Relaxed structures from a DFT study of these cases:
- an O vacancy with added F near the interface of amorphous Al2O3 on amorphous In3GaZn2O8
- an O vacancy near the interface of amorphous Al2O3 on amorphous In3GaZn2O8

They can include metastable forms and reference structures, such as a clean host or a free molecule. Learned potentials proposed many of the starting structures, and made any amorphous part.

A periodic cell (Al52FGa10In30O157Zn20, charge +1), relaxed in r2SCAN:
270
Lattice="11 0 0 0 11 0 0 0 26.1985" pbc="T T T"
O 0.33 10.044 0.22
O 7.537 9.45 0.273
In 8.22 3.513 0.398
O 5.426 7.107 0.385
In 2.543 3.711 0.632
Zn 6.932 0.232 0.789
Zn 3.616 0.318 0.757
O 9.173 5.196 0.974
Ga 5.696 5.264 0.986
O 6.016 3.224 1.115
In 3.428 7.431 1.123
In 9.401 9.097 1.103
O 1.299 7.714 1.168
O 3.834 5.192 1.408
In 0.064 6.006 1.426
Zn 0.05 2.38 1.64
O 9.181 2.234 1.693
O 3.272 9.658 1.733
O 3.301 2.017 1.896
Zn 1.338 9.72 1.97
O 1.023 3.955 2.268
O 5.856 0.118 2.409
O 9.449 7.467 2.411
O 0.873 0.772 2.589
O 8.863 10.516 2.585
O 6.498 5.705 2.675
Zn 8.435 5.717 2.708
In 5.353 2.127 2.759
O 3.958 7.251 3.157
Zn 4.139 5.174 3.414
Ga 2.359 1.538 3.478
Zn 8.881 2.724 3.524
Ga 10.324 0.077 3.552
O 0.576 6.493 3.612
O 0.242 9.421 3.632
In 4.284 9.46 3.566
O 7.168 1.967 3.925
O 9.43 4.511 4
Ga 10.201 7.715 4.121
O 4.731 3.51 4.176
O 6.156 8.94 4.206
In 7.273 10.714 4.152
O 3.573 0.373 4.278
In 0.651 4.419 4.316
Zn 2.319 7.104 4.282
O 10.045 1.517 4.614
In 6.42 6.898 4.556
O 2.668 5.274 4.817
O 1.787 2.574 4.893
O 8.539 7.138 5.01
O 2.939 8.71 5.198
Zn 1.179 9.487 5.375
In 6.319 2.881 5.615
O 8.87 10.188 5.569
O 6.854 4.997 5.656
O 10.85 8.091 5.899
Zn 4.338 0.512 6.047
O 6.379 0.52 6.008
In 8.959 5 6.06
In 3.139 3.898 6.217
O 5.142 6.9 6.228
O 0.107 4.85 6.3
In 9.159 1.064 6.495
Zn 1.177 1.6 6.536
O 4.527 2.386 6.624
O 8.118 2.973 6.77
In 8.892 8.424 6.837
O 1.162 10.665 6.853
Zn 0.384 6.566 7.075
In 3.876 8.226 7.083
Zn 5.868 5.474 7.303
O 10.611 2.038 7.509
O 4.335 10.269 7.579
O 9.352 6.432 7.66
O 2.128 2.847 7.756
O 1.776 7.763 7.863
O 7.163 8.77 7.942
In 6.445 10.792 8.033
O 4.177 4.721 8.077
Ga 0.898 9.472 8.201
O 8.37 0.578 8.427
In 4.013 2.553 8.717
O 10.15 9.155 8.783
In 7.784 2.803 8.871
O 6.811 4.893 8.946
O 5.962 1.726 8.995
In 0.385 3.053 9.105
O 4.4 7.949 9.161
Zn 8.655 5.622 9.281
O 9.443 3.878 9.738
Zn 2.227 7.531 9.823
In 6.554 8.076 9.804
O 1.788 9.649 9.814
In 3.919 10.051 9.77
O 3.299 1.027 9.927
In 4.778 5.298 10.042
In 9.288 0.138 10.228
O 6.042 10.091 10.243
O 10.911 1.359 10.361
O 1.802 3.829 10.41
Ga 10.116 8.093 10.355
O 8.479 7.207 10.456
Zn 1.563 0.478 10.639
O 0.484 6.941 10.631
O 4.596 3.322 10.74
O 7.965 1.742 10.918
Zn 5.962 1.859 11.03
O 3.179 6.375 11.06
O 5.992 6.562 11.23
O 9.82 9.549 11.542
Ga 2.963 2.903 11.603
In 9.23 3.035 11.895
In 1.392 5.41 11.881
O 3.661 9.493 11.918
O 2.182 1.368 12.294
Zn 7.831 6.479 12.261
Zn 5.533 10.34 12.286
In 4.465 7.49 12.373
O 10.836 4.064 12.488
O 5.448 1.142 12.726
O 7.938 4.59 12.703
O 2.883 4.209 12.879
O 6.124 8.683 12.924
O 10.105 1.418 13.223
Ga 9.901 9.01 13.336
Ga 0.918 1.486 13.581
O 8.598 7.708 13.584
In 2.491 9.517 13.658
O 0.61 8.464 13.766
O 0.884 5.755 14.018
O 3.338 7.573 14.039
Al 0.028 4.266 14.212
O 5.586 3.617 14.254
Al 7.283 4.12 14.267
Ga 5.996 1.685 14.402
O 7.762 2.402 14.528
Zn 3.825 4.318 14.465
O 1.377 0.016 14.595
O 1.01 2.908 14.744
In 7.102 8.869 14.71
O 9.419 10.01 14.875
Al 0.752 7.163 14.976
In 9.296 1.152 15.139
O 6.587 10.873 15.122
O 9.659 4.458 15.305
O 7.272 5.568 15.388
O 3.094 9.422 15.752
O 4.052 5.803 15.897
O 10.175 7.307 15.853
Al 3.634 7.667 15.879
Al 8.968 5.983 15.951
O 5.644 7.725 15.964
O 5.191 1.639 16.139
O 3.013 3.579 16.312
O 1.911 6.929 16.254
Al 1.852 10.553 16.307
Al 5.756 5.893 16.405
Al 9.777 8.998 16.355
Al 1.285 2.658 16.516
O 10.451 2.068 16.683
Al 2.399 5.262 16.744
O 8.07 8.618 16.702
Al 6.119 0.302 16.833
O 2.09 1.164 16.935
O 0.313 9.731 16.965
F 8.133 0.383 17.052
Al 4.504 2.954 17.085
O 0.718 4.336 17.085
Al 9.854 3.72 17.203
O 5.707 4.244 17.285
Al 6.528 8.28 17.533
O 5.494 9.829 17.528
O 8.11 2.997 17.567
O 8.939 5.295 17.589
O 3.861 7.734 17.918
Al 7.308 4.529 18.035
O 6.651 6.427 17.953
O 2.578 10.261 18.261
Al 8.021 1.52 18.428
Al 4.06 9.382 18.426
O 2.59 5.331 18.507
O 6.366 1.031 18.626
O 4.054 2.18 18.583
Al 0.857 9.614 18.715
Al 2.508 1.15 18.787
O 1.405 2.593 18.872
O 10.142 3.505 19.101
Al 1.13 4.391 19.084
Al 2.784 6.965 19.093
O 1.37 7.999 19.252
O 6.791 8.489 19.293
O 10.164 9.098 19.286
O 9.259 0.96 19.502
Al 10.852 1.911 19.549
O 0.062 5.76 19.468
O 0.728 0.239 19.564
Al 7.215 6.784 19.696
O 7.513 4.694 19.817
Al 5.065 1.556 19.921
Al 9.441 5.033 19.899
Al 10.657 7.435 19.928
O 8.92 6.8 20.047
O 4.484 9.369 20.173
Al 9.429 10.341 20.266
O 3.359 0.804 20.454
Al 6.269 9.704 20.493
O 3.488 6.74 20.712
O 1.801 4.305 20.933
O 5.989 6.33 20.907
O 5.914 2.833 20.951
O 7.941 10.032 21.042
O 5.812 0.385 21.137
O 0.354 1.924 21.301
Al 6.197 4.583 21.267
Al 0.846 0.211 21.465
O 1.886 9.783 21.501
Al 3.609 10.288 21.469
O 9.83 4.628 21.605
Al 2.899 5.437 21.716
O 0.082 7.421 21.66
Al 4.886 7.453 21.776
O 10.301 10.448 21.776
Al 1.311 3.091 22.104
O 6.139 8.744 22.079
Al 6.556 1.653 22.233
O 4.335 4.534 22.268
Al 1.613 8.144 22.407
Al 0.064 5.749 22.52
O 3.519 8.449 22.612
O 8.183 2.3 22.681
Al 7.58 9.555 22.695
O 7.173 4.828 22.807
O 1.847 6.312 22.838
O 2.693 2.373 22.996
Al 8.828 4.116 22.98
O 4.003 10.949 23.182
O 0.976 0.384 23.421
O 0.603 4.052 23.354
O 7.033 0.078 23.521
Al 4.113 3.289 23.478
O 8.968 8.889 23.537
Al 10.423 10.006 23.461
O 5.554 2.266 23.643
O 5.055 6.713 23.57
Al 2.624 0.803 23.828
O 9.741 5.854 23.759
O 0.7 8.798 23.89
Al 6.466 5.799 24.122
Al 4.076 8.051 24.234
Al 8.56 1.535 24.259
Al 5.403 10.893 24.297
Al 9.194 7.345 24.446
O 9.82 0.331 24.604
O 9.335 3.337 24.619
O 7.468 7.118 24.807
O 5.334 9.186 24.836
Al 0.06 3.822 24.988
O 3.971 3.348 25.261
Al 0.532 0.578 25.375
O 2.765 8 25.359
O 2.357 0.522 25.51
O 6.415 4.625 25.452
O 7.433 1.796 25.624
Al 5.665 2.598 25.555
Al 0.964 8.38 25.643
O 5.172 0.782 25.825
O 10.214 7.727 25.824
Al 6.498 8.242 25.802
O 0.508 2.309 25.874
O 0.985 4.948 25.98

A periodic cell (Al52FGa10In30O157Zn20, net moment 1 μB), relaxed in r2SCAN:
270
Lattice="11 0 0 0 11 0 0 0 26.1985" pbc="T T T"
O 7.538 9.477 0.23
O 0.326 10.06 0.193
In 8.208 3.53 0.421
O 5.516 7.156 0.584
In 2.547 3.742 0.65
Zn 6.963 0.248 0.821
Zn 3.597 0.339 0.78
O 9.217 5.192 0.984
Ga 5.714 5.274 1.039
O 5.969 3.192 1.144
In 3.448 7.454 1.099
O 1.299 7.728 1.146
In 9.39 9.099 1.079
O 3.841 5.218 1.412
In 0.088 6.013 1.43
Zn 0.033 2.412 1.634
O 9.164 2.24 1.704
O 3.263 9.668 1.725
O 3.282 2.036 1.906
Zn 1.328 9.715 1.955
O 1.023 3.977 2.261
O 5.847 0.117 2.411
O 9.442 7.486 2.401
O 0.853 0.781 2.557
O 8.846 10.527 2.552
O 6.523 5.637 2.731
Zn 8.457 5.728 2.707
In 5.32 2.12 2.795
O 3.927 7.263 3.154
Zn 4.124 5.197 3.42
Ga 10.31 0.084 3.518
Ga 2.331 1.529 3.468
Zn 8.863 2.732 3.535
O 0.565 6.503 3.608
O 0.233 9.432 3.621
In 4.28 9.452 3.561
O 7.154 1.969 3.93
O 9.438 4.511 4.002
Ga 10.193 7.729 4.116
In 7.261 10.702 4.141
O 4.706 3.532 4.205
O 6.157 8.922 4.185
O 3.563 0.375 4.26
In 0.643 4.427 4.321
Zn 2.304 7.121 4.289
O 10.044 1.514 4.596
In 6.42 6.887 4.562
O 2.645 5.288 4.815
O 1.774 2.574 4.879
O 8.543 7.132 5.007
O 2.943 8.719 5.21
Zn 1.176 9.492 5.363
O 8.866 10.17 5.545
In 6.322 2.878 5.625
O 6.855 4.992 5.671
O 10.855 8.093 5.897
Zn 4.323 0.491 6.036
O 6.359 0.491 5.988
In 8.958 5.003 6.058
In 3.166 3.884 6.169
O 0.099 4.833 6.316
O 5.156 6.921 6.251
In 9.164 1.046 6.468
Zn 1.193 1.582 6.516
O 4.527 2.361 6.611
O 8.144 2.959 6.746
In 8.882 8.42 6.832
O 1.197 10.65 6.855
Zn 0.386 6.56 7.071
In 3.87 8.231 7.106
Zn 5.874 5.482 7.309
O 10.631 1.952 7.525
O 4.314 10.282 7.602
O 2.132 2.853 7.721
O 9.359 6.444 7.657
O 1.772 7.75 7.883
O 7.166 8.763 7.97
In 6.435 10.777 8.012
O 4.185 4.71 8.064
Ga 0.909 9.462 8.201
O 8.36 0.567 8.391
In 4.011 2.555 8.69
In 7.794 2.782 8.841
O 10.159 9.164 8.809
O 6.833 4.848 8.931
O 5.955 1.712 8.953
In 0.399 3.057 9.056
O 4.369 7.978 9.211
Zn 8.649 5.619 9.257
O 9.468 3.877 9.703
Zn 2.269 7.501 9.828
In 6.557 8.101 9.849
O 1.785 9.671 9.824
In 3.908 10.096 9.791
O 3.256 1.088 9.968
In 4.818 5.257 10.027
In 9.292 0.087 10.174
O 6.03 10.127 10.259
O 10.853 1.405 10.396
O 1.812 3.764 10.408
Ga 10.153 8.061 10.36
O 8.509 7.189 10.459
Zn 1.491 0.47 10.627
O 4.628 3.298 10.729
O 0.534 6.927 10.675
O 7.972 1.711 10.887
Zn 5.989 1.825 10.969
O 3.202 6.309 11.074
O 6.023 6.506 11.215
Ga 2.994 2.781 11.543
O 9.866 9.525 11.55
In 9.311 2.985 11.793
In 1.432 5.33 11.88
O 3.677 9.482 11.933
Zn 7.867 6.382 12.204
O 2.173 1.279 12.3
In 4.479 7.47 12.324
Zn 5.555 10.334 12.325
O 10.843 4.063 12.503
O 5.383 1.167 12.671
O 7.992 4.512 12.694
O 6.179 8.624 12.802
O 2.869 4.064 12.875
O 10.106 1.397 13.204
Ga 9.916 8.964 13.316
Ga 0.92 1.447 13.571
O 8.653 7.613 13.567
In 2.469 9.471 13.625
O 0.605 8.392 13.8
O 3.367 7.544 14.017
O 0.939 5.654 14.118
Al 0.001 4.208 14.231
Ga 5.984 1.753 14.288
O 5.651 3.653 14.264
Al 7.396 4.096 14.29
Zn 3.869 4.34 14.39
O 7.751 2.339 14.59
In 7.117 8.69 14.616
O 1.33 10.952 14.576
O 0.941 2.828 14.778
O 6.497 10.705 14.828
O 9.414 9.97 14.861
Al 0.74 7.1 15.003
In 9.331 1.109 15.103
O 9.562 4.385 15.264
O 7.27 5.578 15.38
O 3.102 9.404 15.727
Al 3.638 7.641 15.843
O 4.05 5.763 15.862
O 10.164 7.242 15.896
O 5.642 7.693 15.941
Al 8.955 5.921 15.968
O 5.245 1.582 16.077
O 3.008 3.523 16.298
O 1.923 6.917 16.269
Al 9.771 8.956 16.331
Al 1.835 10.513 16.265
Al 5.754 5.864 16.396
Al 6.044 0.084 16.451
Al 1.261 2.622 16.547
O 10.385 2.003 16.723
Al 2.378 5.205 16.672
O 8.054 8.616 16.665
O 2.087 1.118 16.896
O 0.295 9.713 16.939
F 7.792 0.392 17.004
Al 4.516 2.898 17.03
O 0.658 4.308 17.033
Al 9.784 3.623 17.262
O 5.69 4.218 17.276
Al 6.532 8.265 17.515
O 5.47 9.816 17.459
O 8.873 5.19 17.589
O 7.993 2.891 17.765
O 3.858 7.724 17.875
O 6.626 6.432 17.959
Al 7.247 4.478 18.112
O 2.579 10.242 18.249
O 2.548 5.293 18.435
Al 4.05 9.366 18.391
Al 7.869 1.361 18.532
O 4.153 2.068 18.525
Al 2.513 1.119 18.744
Al 0.824 9.627 18.685
O 1.412 2.58 18.775
Al 2.684 6.949 18.946
O 10.163 3.497 19.116
Al 1.089 4.381 19.054
O 6.405 0.645 19.151
O 1.308 8.001 19.16
O 6.803 8.556 19.27
O 10.13 9.113 19.274
O 9.295 0.91 19.413
O 0.028 5.765 19.424
O 0.759 0.233 19.541
Al 10.864 1.88 19.516
Al 7.19 6.824 19.708
O 7.466 4.743 19.867
Al 9.415 5.042 19.901
Al 10.639 7.445 19.9
Al 5.007 1.566 20.026
O 8.903 6.818 20.021
O 4.493 9.36 20.162
Al 6.327 9.983 20.331
Al 9.444 10.356 20.283
O 3.288 0.88 20.447
O 3.397 6.793 20.553
O 1.802 4.323 20.886
O 5.898 6.401 20.866
O 5.9 2.835 20.983
O 7.927 10.247 21.077
O 0.405 1.929 21.256
Al 6.104 4.644 21.32
Al 4.792 7.763 21.319
O 5.525 0.372 21.386
Al 0.923 0.217 21.465
O 2.012 9.82 21.525
Al 3.735 10.459 21.515
O 9.81 4.643 21.593
Al 2.905 5.502 21.637
O 0.106 7.443 21.615
O 10.378 10.43 21.744
O 6.143 8.794 21.964
Al 1.328 3.117 22.086
O 4.326 4.576 22.188
Al 6.487 1.67 22.335
Al 1.649 8.169 22.386
Al 0.065 5.769 22.504
O 3.584 8.321 22.578
O 8.146 2.303 22.691
Al 7.513 9.597 22.674
O 7.147 4.868 22.819
O 1.847 6.318 22.792
O 2.72 2.439 23.004
Al 8.796 4.132 22.963
O 0.588 4.066 23.328
O 3.932 10.927 23.305
O 0.989 0.437 23.419
Al 10.411 10.017 23.441
Al 4.106 3.416 23.513
O 8.937 8.918 23.474
O 6.959 0.092 23.553
O 5.546 2.398 23.686
O 9.746 5.894 23.729
Al 2.613 0.889 23.888
O 0.701 8.817 23.853
O 4.954 6.449 24.009
Al 6.496 5.769 24.222
Al 4.09 7.912 24.209
Al 8.562 1.577 24.28
Al 9.189 7.385 24.412
Al 5.362 10.804 24.363
O 9.806 0.344 24.57
O 9.311 3.374 24.596
O 7.493 7.123 24.829
O 5.332 9.098 24.815
Al 0.041 3.853 24.973
O 3.968 3.395 25.293
O 2.761 8.032 25.334
Al 0.502 0.607 25.378
O 2.317 0.628 25.562
O 7.433 1.795 25.644
Al 5.649 2.587 25.589
O 6.535 4.609 25.558
Al 0.969 8.4 25.619
O 5.152 0.773 25.831
O 10.215 7.765 25.783
Al 6.501 8.221 25.828
O 0.419 2.333 25.861
O 0.993 4.96 25.959

A periodic cell (Al52FGa10In30O157Zn20, charge +1), relaxed in r2SCAN:
270
Lattice="11 0 0 0 11 0 0 0 26.1985" pbc="T T T"
O 7.535 9.473 0.249
O 0.324 10.063 0.207
In 8.236 3.521 0.402
In 2.551 3.748 0.643
O 5.533 7.157 0.615
Zn 6.93 0.239 0.81
Zn 3.591 0.339 0.773
O 9.216 5.187 1.011
Ga 5.727 5.272 1.048
In 3.46 7.452 1.105
In 9.389 9.099 1.082
O 5.976 3.199 1.155
O 1.308 7.73 1.161
O 3.85 5.216 1.423
In 0.086 6.024 1.419
Zn 0.046 2.424 1.622
O 9.179 2.239 1.713
O 3.269 9.674 1.74
O 3.295 2.035 1.918
Zn 1.333 9.708 1.956
O 1.033 3.984 2.268
O 5.851 0.111 2.437
O 9.444 7.49 2.42
O 0.864 0.791 2.559
O 8.856 10.512 2.58
Zn 8.456 5.726 2.721
In 5.336 2.123 2.796
O 6.52 5.634 2.762
O 3.935 7.263 3.168
Zn 4.128 5.185 3.42
Ga 10.332 0.094 3.503
Ga 2.342 1.53 3.472
Zn 8.873 2.726 3.537
O 0.569 6.51 3.627
O 0.248 9.439 3.64
In 4.287 9.452 3.568
O 7.164 1.963 3.946
O 9.441 4.504 4.02
Ga 10.197 7.736 4.13
O 4.709 3.52 4.22
O 6.154 8.922 4.22
In 7.271 10.694 4.151
O 3.545 0.36 4.288
In 0.648 4.434 4.321
Zn 2.313 7.119 4.291
O 10.044 1.496 4.613
In 6.42 6.885 4.577
O 2.658 5.286 4.83
O 1.773 2.57 4.886
O 8.545 7.126 5.028
O 2.957 8.704 5.236
Zn 1.192 9.488 5.373
In 6.331 2.872 5.635
O 8.84 10.152 5.592
O 6.857 4.984 5.692
O 10.855 8.098 5.917
Zn 4.33 0.487 6.049
O 6.359 0.484 6.003
In 8.963 5 6.064
In 3.165 3.864 6.165
O 0.107 4.827 6.323
O 5.182 6.929 6.288
In 9.165 1.033 6.478
Zn 1.192 1.572 6.518
O 4.536 2.361 6.626
O 8.152 2.947 6.76
In 8.878 8.403 6.857
O 1.22 10.641 6.87
Zn 0.397 6.557 7.068
In 3.881 8.229 7.13
Zn 5.875 5.468 7.328
O 10.638 1.92 7.547
O 4.319 10.283 7.625
O 2.137 2.841 7.727
O 9.368 6.43 7.672
O 1.785 7.739 7.897
O 7.181 8.741 8.033
In 6.445 10.755 8.021
O 4.179 4.716 8.086
Ga 0.924 9.448 8.208
O 8.366 0.549 8.4
In 4.016 2.555 8.699
O 10.175 9.15 8.818
O 5.96 1.701 8.949
In 7.801 2.769 8.853
O 6.838 4.822 8.939
In 0.4 3.036 9.068
O 4.365 7.986 9.245
Zn 8.646 5.599 9.263
O 9.473 3.86 9.713
Zn 2.288 7.501 9.85
O 1.806 9.667 9.83
In 3.933 10.112 9.816
In 6.565 8.119 9.931
O 3.249 1.104 10.011
In 4.812 5.235 10.051
In 9.297 0.075 10.173
O 6.048 10.152 10.262
O 10.851 1.39 10.423
O 1.814 3.714 10.425
Ga 10.156 8.032 10.357
O 8.509 7.164 10.47
Zn 1.479 0.449 10.634
O 4.634 3.279 10.724
O 0.548 6.912 10.671
O 7.99 1.691 10.887
Zn 6.004 1.792 10.96
O 3.206 6.307 11.124
O 6.012 6.474 11.215
Ga 3.013 2.701 11.546
O 9.847 9.509 11.532
In 9.31 2.968 11.826
In 1.448 5.284 11.88
O 3.719 9.494 11.928
Zn 7.871 6.326 12.211
O 2.149 1.204 12.34
In 4.49 7.476 12.353
Zn 5.587 10.332 12.448
O 10.813 4.11 12.521
O 5.365 1.191 12.652
O 7.954 4.456 12.69
O 6.26 8.572 12.704
O 2.878 4.001 12.862
O 10.075 1.407 13.267
Ga 9.903 8.94 13.298
O 8.678 7.559 13.546
In 2.426 9.555 13.527
Ga 0.889 1.446 13.605
O 0.616 8.394 13.738
O 3.379 7.717 14.053
O 1.008 5.638 14.164
Ga 5.933 1.759 14.302
O 5.643 3.656 14.306
Al 7.407 4.075 14.322
Al 10.996 4.228 14.255
Zn 3.833 4.271 14.412
O 7.701 2.288 14.62
In 7.143 8.655 14.59
O 1.305 10.924 14.6
O 6.151 10.529 14.691
O 0.953 2.845 14.772
O 9.358 9.933 14.82
Al 0.747 7.125 14.974
In 9.293 1.095 15.191
O 9.509 4.407 15.219
O 7.245 5.608 15.346
O 3.388 9.733 15.683
O 4.039 5.793 15.837
O 4.916 1.45 15.887
O 10.186 7.248 15.872
Al 3.691 7.652 15.854
O 5.616 7.727 15.913
Al 8.925 5.959 15.96
Al 4.952 10.667 15.951
O 1.952 7.045 16.235
O 2.99 3.571 16.286
Al 9.751 8.96 16.325
Al 1.841 10.562 16.291
Al 5.748 5.851 16.389
Al 1.255 2.671 16.558
Al 2.353 5.265 16.641
O 8.055 8.488 16.614
O 10.428 2.048 16.721
O 2.095 1.164 16.888
O 0.315 9.707 16.903
F 8.228 0.244 16.964
Al 4.489 2.842 16.955
O 0.641 4.372 16.992
O 5.694 4.16 17.209
Al 9.762 3.629 17.268
O 5.414 9.858 17.441
Al 6.51 8.324 17.486
O 8.825 5.179 17.561
O 8.001 2.833 17.723
O 6.558 6.444 17.938
O 3.83 7.766 17.853
Al 7.23 4.401 18.098
O 2.579 10.24 18.186
Al 7.903 1.227 18.381
O 2.521 5.339 18.403
O 4.183 2.043 18.476
Al 4.058 9.377 18.457
Al 2.517 1.149 18.741
O 1.413 2.619 18.745
Al 0.815 9.641 18.67
Al 2.675 6.977 18.948
Al 1.077 4.416 19.046
O 10.164 3.525 19.103
O 6.469 0.607 19.172
O 1.303 8.029 19.168
O 6.785 8.578 19.241
O 10.122 9.137 19.248
O 9.306 0.925 19.411
O 0.009 5.792 19.417
O 0.795 0.255 19.513
Al 10.856 1.897 19.497
Al 7.163 6.828 19.661
O 7.451 4.74 19.839
Al 9.395 5.06 19.896
Al 10.618 7.468 19.898
Al 5.062 1.56 19.975
O 8.877 6.834 19.993
O 4.498 9.369 20.192
Al 6.358 10.015 20.313
Al 9.445 10.379 20.276
O 3.323 0.891 20.41
O 3.402 6.809 20.543
O 1.805 4.34 20.868
O 5.9 6.414 20.858
O 5.888 2.851 20.969
O 7.946 10.225 21.09
O 0.424 1.939 21.234
Al 6.102 4.657 21.309
Al 4.8 7.776 21.332
O 5.539 0.385 21.389
Al 0.934 0.229 21.455
O 2.04 9.845 21.533
Al 3.759 10.5 21.514
O 9.795 4.662 21.588
Al 2.904 5.519 21.629
O 0.095 7.465 21.612
O 10.398 10.429 21.729
O 6.142 8.8 21.986
Al 1.34 3.129 22.07
O 4.324 4.597 22.192
Al 6.481 1.698 22.313
Al 1.655 8.179 22.384
Al 0.058 5.781 22.496
O 3.58 8.299 22.593
O 8.143 2.303 22.685
Al 7.521 9.59 22.681
O 7.146 4.868 22.816
O 1.836 6.325 22.78
O 2.726 2.443 22.997
Al 8.791 4.118 22.956
O 0.588 4.067 23.312
O 3.943 10.938 23.309
O 0.988 0.449 23.419
Al 10.419 10.019 23.429
Al 4.11 3.425 23.509
O 8.95 8.917 23.482
O 6.985 0.097 23.572
O 5.552 2.407 23.687
O 9.761 5.896 23.742
Al 2.615 0.894 23.886
O 0.71 8.825 23.86
O 4.96 6.445 24.056
Al 6.507 5.766 24.227
Al 4.093 7.91 24.22
Al 8.527 1.534 24.264
Al 9.2 7.386 24.418
Al 5.374 10.807 24.363
O 9.805 0.337 24.567
O 9.31 3.37 24.593
O 7.504 7.121 24.84
O 5.333 9.102 24.83
Al 0.041 3.854 24.955
O 3.971 3.396 25.295
Al 0.498 0.61 25.369
O 2.767 8.033 25.352
O 2.315 0.625 25.561
Al 5.656 2.598 25.59
O 6.549 4.605 25.567
Al 0.976 8.405 25.623
O 7.432 1.792 25.654
O 5.158 0.774 25.84
O 10.224 7.758 25.8
Al 6.503 8.215 25.832
O 0.426 2.337 25.857
O 0.99 4.957 25.96
